Relaxed structures from a DFT study of NH2 adsorbed on Ru(0001) precovered with 1.3 dmpd per nm²

They can include metastable forms and reference structures, such as a clean host or a free molecule. Learned potentials proposed many of the starting structures, and made any amorphous part.

A slab (C14H24NRu100), relaxed in rev-vdW-DF2 with the first 50 atoms held:
139
Lattice="13.5531 0 0 -6.7765 11.7373 0 0 0 25" pbc="T T F"
Ru 0 1.565 6
Ru 2.711 1.565 6
Ru 5.421 1.565 6
Ru 8.132 1.565 6
Ru 10.842 1.565 6
Ru -1.355 3.912 6
Ru 1.355 3.912 6
Ru 4.066 3.912 6
Ru 6.777 3.912 6
Ru 9.487 3.912 6
Ru -2.711 6.26 6
Ru 0 6.26 6
Ru 2.711 6.26 6
Ru 5.421 6.26 6
Ru 8.132 6.26 6
Ru -4.066 8.607 6
Ru -1.355 8.607 6
Ru 1.355 8.607 6
Ru 4.066 8.607 6
Ru 6.776 8.607 6
Ru -5.421 10.955 6
Ru -2.711 10.955 6
Ru 0 10.955 6
Ru 2.711 10.955 6
Ru 5.421 10.955 6
Ru 1.355 0.782 8.138
Ru 4.066 0.782 8.138
Ru 6.777 0.782 8.138
Ru 9.487 0.782 8.138
Ru 12.198 0.782 8.138
Ru 0 3.13 8.138
Ru 2.711 3.13 8.138
Ru 5.421 3.13 8.138
Ru 8.132 3.13 8.138
Ru 10.843 3.13 8.138
Ru -1.355 5.477 8.138
Ru 1.355 5.477 8.138
Ru 4.066 5.477 8.138
Ru 6.777 5.477 8.138
Ru 9.487 5.477 8.138
Ru -2.711 7.825 8.138
Ru 0 7.825 8.138
Ru 2.711 7.825 8.138
Ru 5.421 7.825 8.138
Ru 8.132 7.825 8.138
Ru -4.066 10.172 8.138
Ru -1.355 10.172 8.138
Ru 1.355 10.172 8.138
Ru 4.066 10.172 8.138
Ru 6.777 10.172 8.138
Ru 2.709 1.557 10.248
Ru 9.482 3.901 10.233
Ru 0.009 6.257 10.248
Ru 0.006 10.949 10.225
Ru 0.001 1.568 10.275
Ru 5.428 1.552 10.263
Ru 8.123 1.567 10.277
Ru 10.849 1.56 10.277
Ru -1.357 3.923 10.281
Ru 1.354 3.921 10.283
Ru 4.066 3.901 10.28
Ru 6.779 3.913 10.276
Ru -2.718 6.256 10.264
Ru 2.706 6.269 10.273
Ru 5.431 6.269 10.275
Ru 8.135 6.261 10.267
Ru -4.066 8.611 10.281
Ru -1.363 8.596 10.293
Ru 1.36 8.613 10.279
Ru 4.072 8.599 10.264
Ru 6.78 8.602 10.272
Ru -5.422 10.962 10.277
Ru -2.71 10.967 10.28
Ru 2.7 10.951 10.273
Ru 5.427 10.952 10.268
Ru 9.514 0.771 12.321
Ru 12.203 0.784 12.335
Ru -0.022 3.107 12.32
Ru 10.853 3.105 12.348
Ru 5.447 3.164 12.344
Ru 8.119 3.151 12.335
Ru 4.07 5.42 12.3
Ru 6.757 5.479 12.329
Ru 0.037 7.837 12.348
Ru 8.097 7.846 12.328
Ru -2.736 7.859 12.347
Ru -4.076 10.125 12.333
Ru -1.361 10.151 12.338
Ru 1.383 10.179 12.345
Ru 4.068 10.235 12.311
Ru 6.785 10.182 12.329
Ru 1.311 0.763 12.368
Ru 6.816 0.782 12.43
Ru 2.691 3.153 12.362
Ru 1.401 5.453 12.363
Ru 9.46 5.486 12.421
Ru 5.403 7.812 12.41
Ru 2.785 7.85 12.382
Ru 4.029 0.773 12.471
Ru -1.311 5.477 12.466
C 2.705 1.59 14.099
C 0.022 6.319 14.074
N 4.081 7.79 14.058
C -0.168 11.097 14.122
C 9.67 4.121 14.153
H 10.583 3.453 14.289
H -0.001 7.45 14.3
H -1.082 10.421 14.261
C 5.148 1.406 14.378
H 2.747 2.705 14.351
H 1.005 5.92 14.448
C -2.429 6.177 14.352
C 6.45 0.749 14.548
H 1.716 1.189 14.454
H 5.191 2.514 14.528
C 9.821 5.525 14.531
H -2.469 7.292 14.486
C 3.846 0.801 14.583
H 8.796 3.612 14.595
C -1.133 5.568 14.582
H 0.709 10.574 14.559
H 4.087 6.954 14.651
H 4.105 8.617 14.663
H -0.082 3.782 15.201
H -4.047 10.785 15.179
H 8.455 1.029 15.327
H 7.807 5.76 15.287
H 8.769 7.256 15.289
C 7.419 1.334 15.543
H 7.366 2.434 15.536
C 8.817 6.167 15.454
C -3.207 11.405 15.537
C -0.876 4.455 15.566
H -2.341 10.752 15.697
H -1.766 3.852 15.779
H 3.285 0.088 16.519
H -0.536 4.893 16.523
H 9.096 5.993 16.511
H 7.163 0.999 16.567

A slab (C14H24NRu100), relaxed in rev-vdW-DF2 with the first 50 atoms held:
139
Lattice="13.5531 0 0 -6.7765 11.7373 0 0 0 25" pbc="T T F"
Ru 0 1.565 6
Ru 2.711 1.565 6
Ru 5.421 1.565 6
Ru 8.132 1.565 6
Ru 10.842 1.565 6
Ru -1.355 3.912 6
Ru 1.355 3.912 6
Ru 4.066 3.912 6
Ru 6.777 3.912 6
Ru 9.487 3.912 6
Ru -2.711 6.26 6
Ru 0 6.26 6
Ru 2.711 6.26 6
Ru 5.421 6.26 6
Ru 8.132 6.26 6
Ru -4.066 8.607 6
Ru -1.355 8.607 6
Ru 1.355 8.607 6
Ru 4.066 8.607 6
Ru 6.776 8.607 6
Ru -5.421 10.955 6
Ru -2.711 10.955 6
Ru 0 10.955 6
Ru 2.711 10.955 6
Ru 5.421 10.955 6
Ru 1.355 0.782 8.138
Ru 4.066 0.782 8.138
Ru 6.777 0.782 8.138
Ru 9.487 0.782 8.138
Ru 12.198 0.782 8.138
Ru 0 3.13 8.138
Ru 2.711 3.13 8.138
Ru 5.421 3.13 8.138
Ru 8.132 3.13 8.138
Ru 10.843 3.13 8.138
Ru -1.355 5.477 8.138
Ru 1.355 5.477 8.138
Ru 4.066 5.477 8.138
Ru 6.777 5.477 8.138
Ru 9.487 5.477 8.138
Ru -2.711 7.825 8.138
Ru 0 7.825 8.138
Ru 2.711 7.825 8.138
Ru 5.421 7.825 8.138
Ru 8.132 7.825 8.138
Ru -4.066 10.172 8.138
Ru -1.355 10.172 8.138
Ru 1.355 10.172 8.138
Ru 4.066 10.172 8.138
Ru 6.777 10.172 8.138
Ru 2.705 1.559 10.245
Ru 0.003 10.947 10.229
Ru 0 1.559 10.278
Ru 5.43 1.551 10.263
Ru 8.122 1.568 10.274
Ru 10.845 1.571 10.287
Ru -1.364 3.91 10.252
Ru 1.355 3.913 10.277
Ru 4.065 3.904 10.279
Ru 6.78 3.919 10.269
Ru 9.495 3.917 10.281
Ru -2.706 6.263 10.267
Ru 0.003 6.26 10.277
Ru 2.705 6.273 10.277
Ru 5.427 6.269 10.279
Ru 8.128 6.261 10.268
Ru -4.069 8.614 10.278
Ru -1.357 8.594 10.279
Ru 1.352 8.604 10.276
Ru 4.068 8.6 10.269
Ru 6.775 8.605 10.278
Ru -5.427 10.965 10.275
Ru -2.71 10.964 10.275
Ru 2.702 10.951 10.272
Ru 5.422 10.952 10.274
Ru 9.511 0.807 12.33
Ru 12.194 0.768 12.339
Ru -0.008 3.135 12.342
Ru 8.122 3.139 12.325
Ru 5.451 3.162 12.342
Ru 4.068 5.422 12.302
Ru 6.75 5.442 12.336
Ru 0.039 7.837 12.324
Ru -2.725 7.867 12.343
Ru 8.095 7.851 12.345
Ru -1.362 10.141 12.342
Ru -4.087 10.162 12.323
Ru 4.063 10.23 12.313
Ru 6.784 10.183 12.331
Ru 1.305 0.76 12.365
Ru 6.807 0.777 12.429
Ru 2.718 3.142 12.354
Ru 10.817 3.088 12.351
Ru -1.307 5.506 12.446
Ru 1.385 5.455 12.357
Ru 9.455 5.496 12.42
Ru 2.739 7.83 12.409
Ru 5.385 7.819 12.406
Ru 1.381 10.172 12.35
Ru 4.026 0.768 12.468
C 2.71 1.591 14.101
C -0.056 4.644 14.13
C -3.95 6.93 14.15
N 4.069 7.792 14.056
C -0.164 11.067 14.112
H 2.772 2.707 14.345
H -3.045 7.603 14.294
H -1.072 10.381 14.257
C 5.154 1.382 14.381
H -0.145 3.529 14.354
C -2.514 4.858 14.37
H 1.719 1.204 14.461
H 5.208 2.488 14.536
H 10.988 3.751 14.525
H 0.917 5.014 14.531
C 9.754 5.534 14.546
H 0.721 10.548 14.544
C 6.45 0.714 14.55
C 3.845 0.789 14.579
C -1.206 5.452 14.566
H 8.721 7.444 14.586
H 4.072 6.959 14.653
H 4.08 8.622 14.657
H 7.724 5.253 15.249
H -0.085 7.205 15.153
H -4.064 10.776 15.151
H 8.458 0.984 15.319
H 8.78 3.822 15.402
C 7.425 1.298 15.536
H 7.382 2.395 15.508
C 8.749 4.918 15.48
C -0.924 6.586 15.519
C -3.22 11.385 15.52
H -1.787 7.241 15.685
H -2.358 10.724 15.673
H 3.273 0.057 16.507
H 8.98 5.192 16.527
H -0.633 6.167 16.501
H 7.169 0.977 16.564

A slab (C14H24NRu100), relaxed in rev-vdW-DF2 with the first 50 atoms held:
139
Lattice="13.5531 0 0 -6.7765 11.7373 0 0 0 25" pbc="T T F"
Ru 0 1.565 6
Ru 2.711 1.565 6
Ru 5.421 1.565 6
Ru 8.132 1.565 6
Ru 10.842 1.565 6
Ru -1.355 3.912 6
Ru 1.355 3.912 6
Ru 4.066 3.912 6
Ru 6.777 3.912 6
Ru 9.487 3.912 6
Ru -2.711 6.26 6
Ru 0 6.26 6
Ru 2.711 6.26 6
Ru 5.421 6.26 6
Ru 8.132 6.26 6
Ru -4.066 8.607 6
Ru -1.355 8.607 6
Ru 1.355 8.607 6
Ru 4.066 8.607 6
Ru 6.776 8.607 6
Ru -5.421 10.955 6
Ru -2.711 10.955 6
Ru 0 10.955 6
Ru 2.711 10.955 6
Ru 5.421 10.955 6
Ru 1.355 0.782 8.138
Ru 4.066 0.782 8.138
Ru 6.777 0.782 8.138
Ru 9.487 0.782 8.138
Ru 12.198 0.782 8.138
Ru 0 3.13 8.138
Ru 2.711 3.13 8.138
Ru 5.421 3.13 8.138
Ru 8.132 3.13 8.138
Ru 10.843 3.13 8.138
Ru -1.355 5.477 8.138
Ru 1.355 5.477 8.138
Ru 4.066 5.477 8.138
Ru 6.777 5.477 8.138
Ru 9.487 5.477 8.138
Ru -2.711 7.825 8.138
Ru 0 7.825 8.138
Ru 2.711 7.825 8.138
Ru 5.421 7.825 8.138
Ru 8.132 7.825 8.138
Ru -4.066 10.172 8.138
Ru -1.355 10.172 8.138
Ru 1.355 10.172 8.138
Ru 4.066 10.172 8.138
Ru 6.777 10.172 8.138
Ru 5.428 1.565 10.227
Ru -0.008 1.568 10.28
Ru 2.712 1.551 10.273
Ru 8.14 1.569 10.275
Ru 10.838 1.571 10.262
Ru -1.351 3.904 10.254
Ru 1.353 3.911 10.291
Ru 4.068 3.897 10.274
Ru 6.772 3.911 10.284
Ru 9.486 3.914 10.278
Ru -2.713 6.257 10.274
Ru 0.009 6.261 10.275
Ru 2.702 6.263 10.274
Ru 5.43 6.266 10.272
Ru 8.127 6.258 10.272
Ru -4.066 8.603 10.287
Ru -1.352 8.601 10.251
Ru 1.347 8.595 10.271
Ru 4.069 8.592 10.283
Ru 6.781 8.597 10.272
Ru -0.01 10.946 10.274
Ru 2.699 10.944 10.273
Ru 5.428 10.945 10.267
Ru -5.431 10.955 10.266
Ru -2.707 10.962 10.262
Ru 9.456 0.749 12.341
Ru 1.35 0.762 12.325
Ru 6.811 0.771 12.342
Ru 2.678 3.127 12.33
Ru 8.102 3.147 12.324
Ru 4.064 5.412 12.299
Ru -1.345 5.462 12.345
Ru 1.358 5.466 12.34
Ru 6.782 5.453 12.336
Ru 8.117 7.815 12.335
Ru -4.118 10.173 12.342
Ru 1.369 10.168 12.317
Ru 4.05 10.189 12.319
Ru 6.821 10.158 12.329
Ru 12.202 0.744 12.419
Ru 4.05 0.793 12.426
Ru 0.057 3.129 12.351
Ru 5.421 3.146 12.355
Ru 10.794 3.156 12.445
Ru 9.47 5.508 12.358
Ru -2.731 7.818 12.354
Ru 0.042 7.783 12.356
Ru 2.753 7.812 12.416
Ru 5.398 7.802 12.409
Ru -1.323 10.135 12.474
C 10.877 0.173 14.147
C 5.396 1.355 14.111
C -2.64 4.674 14.122
N 4.084 7.704 14.061
C -1.388 8.588 14.098
H 9.847 0.634 14.293
H 6.442 0.907 14.256
H -1.63 5.159 14.344
H -2.387 8.081 14.338
C 11.964 2.445 14.365
C -2.43 10.804 14.378
C 4.276 0.523 14.545
C 12.021 0.994 14.54
H 5.407 2.378 14.548
H -0.604 2.954 14.519
H 10.104 5.331 14.521
H -0.557 7.921 14.451
H -3.415 10.297 14.533
C 10.796 3.278 14.566
H 4.084 6.848 14.626
C -1.263 9.968 14.584
H 4.085 10.903 14.609
H 4.093 8.502 14.702
H 8.718 3.352 15.164
H 0.815 9.858 15.163
H 3.037 2.128 15.31
H 6.503 11.116 15.25
H 0.42 1.012 15.43
C 13.044 0.429 15.487
H 2.348 0.49 15.486
C 3.277 1.075 15.525
C 9.681 2.955 15.531
C -0.134 10.289 15.529
H 9.563 1.881 15.718
H 0.011 11.366 15.678
H 12.672 0.483 16.528
H 9.897 3.438 16.501
H -0.351 9.844 16.517
H 3.673 1.007 16.556

A slab (C14H24NRu100), relaxed in rev-vdW-DF2 with the first 50 atoms held:
139
Lattice="13.5531 0 0 -6.7765 11.7373 0 0 0 25" pbc="T T F"
Ru 0 1.565 6
Ru 2.711 1.565 6
Ru 5.421 1.565 6
Ru 8.132 1.565 6
Ru 10.842 1.565 6
Ru -1.355 3.912 6
Ru 1.355 3.912 6
Ru 4.066 3.912 6
Ru 6.777 3.912 6
Ru 9.487 3.912 6
Ru -2.711 6.26 6
Ru 0 6.26 6
Ru 2.711 6.26 6
Ru 5.421 6.26 6
Ru 8.132 6.26 6
Ru -4.066 8.607 6
Ru -1.355 8.607 6
Ru 1.355 8.607 6
Ru 4.066 8.607 6
Ru 6.776 8.607 6
Ru -5.421 10.955 6
Ru -2.711 10.955 6
Ru 0 10.955 6
Ru 2.711 10.955 6
Ru 5.421 10.955 6
Ru 1.355 0.782 8.138
Ru 4.066 0.782 8.138
Ru 6.777 0.782 8.138
Ru 9.487 0.782 8.138
Ru 12.198 0.782 8.138
Ru 0 3.13 8.138
Ru 2.711 3.13 8.138
Ru 5.421 3.13 8.138
Ru 8.132 3.13 8.138
Ru 10.843 3.13 8.138
Ru -1.355 5.477 8.138
Ru 1.355 5.477 8.138
Ru 4.066 5.477 8.138
Ru 6.777 5.477 8.138
Ru 9.487 5.477 8.138
Ru -2.711 7.825 8.138
Ru 0 7.825 8.138
Ru 2.711 7.825 8.138
Ru 5.421 7.825 8.138
Ru 8.132 7.825 8.138
Ru -4.066 10.172 8.138
Ru -1.355 10.172 8.138
Ru 1.355 10.172 8.138
Ru 4.066 10.172 8.138
Ru 6.777 10.172 8.138
Ru 5.428 1.568 10.229
Ru -1.35 3.912 10.249
Ru -0.003 1.561 10.273
Ru 2.719 1.556 10.279
Ru 8.14 1.569 10.276
Ru 10.835 1.566 10.265
Ru 1.359 3.917 10.291
Ru 4.066 3.896 10.273
Ru 6.774 3.916 10.282
Ru 9.484 3.915 10.276
Ru -2.714 6.258 10.272
Ru 0.007 6.268 10.283
Ru 2.702 6.263 10.27
Ru 5.429 6.264 10.274
Ru 8.13 6.26 10.27
Ru -4.068 8.606 10.282
Ru -1.348 8.607 10.25
Ru 1.35 8.599 10.274
Ru 4.07 8.601 10.285
Ru 6.778 8.605 10.277
Ru -0.009 10.949 10.274
Ru 2.706 10.947 10.275
Ru 5.422 10.948 10.269
Ru -5.431 10.957 10.267
Ru -2.705 10.964 10.267
Ru 9.452 0.745 12.342
Ru 1.344 0.765 12.322
Ru 6.802 0.786 12.341
Ru -0.01 3.094 12.32
Ru 8.101 3.146 12.322
Ru -1.371 5.471 12.333
Ru 4.12 5.508 12.299
Ru 6.775 5.466 12.335
Ru 2.714 7.835 12.338
Ru 5.433 7.821 12.344
Ru 8.126 7.82 12.336
Ru 4.059 10.127 12.349
Ru -4.115 10.178 12.341
Ru 1.377 10.154 12.324
Ru 6.819 10.155 12.335
Ru 12.193 0.74 12.415
Ru 4.046 0.797 12.427
Ru 10.793 3.147 12.445
Ru 2.663 3.172 12.386
Ru 5.435 3.154 12.354
Ru 1.398 5.463 12.402
Ru 9.489 5.509 12.359
Ru -2.731 7.82 12.352
Ru 0.044 7.793 12.364
Ru -1.322 10.139 12.471
C 10.877 0.166 14.142
C 5.381 1.366 14.11
N 2.125 4.365 14.066
C -2.667 4.691 14.138
C -1.388 8.591 14.097
H 9.836 0.608 14.284
H 6.431 0.927 14.257
H -2.39 8.086 14.333
C 11.93 2.455 14.365
H -1.662 5.172 14.368
C -2.431 10.807 14.371
C 4.267 0.524 14.547
C 12.003 1.003 14.541
H 5.387 2.388 14.548
H -0.642 2.968 14.527
H 10.078 5.347 14.54
H -0.56 7.923 14.457
H -3.416 10.297 14.524
C 10.76 3.287 14.562
H 2.865 4.803 14.627
C -1.264 9.972 14.581
H 4.099 10.886 14.586
H 1.42 3.993 14.709
H 8.684 3.384 15.157
H 0.812 9.863 15.169
H 6.478 11.131 15.272
H 0.419 1.021 15.398
H 3.049 2.112 15.372
H 2.345 0.475 15.507
C 13.036 0.452 15.485
C 9.637 2.954 15.511
C -0.137 10.298 15.526
C 3.279 1.052 15.552
H 9.495 1.876 15.655
H 0.01 11.375 15.666
H 12.683 0.535 16.531
H 9.86 3.393 16.501
H -0.358 9.862 16.518
H 3.688 0.948 16.576
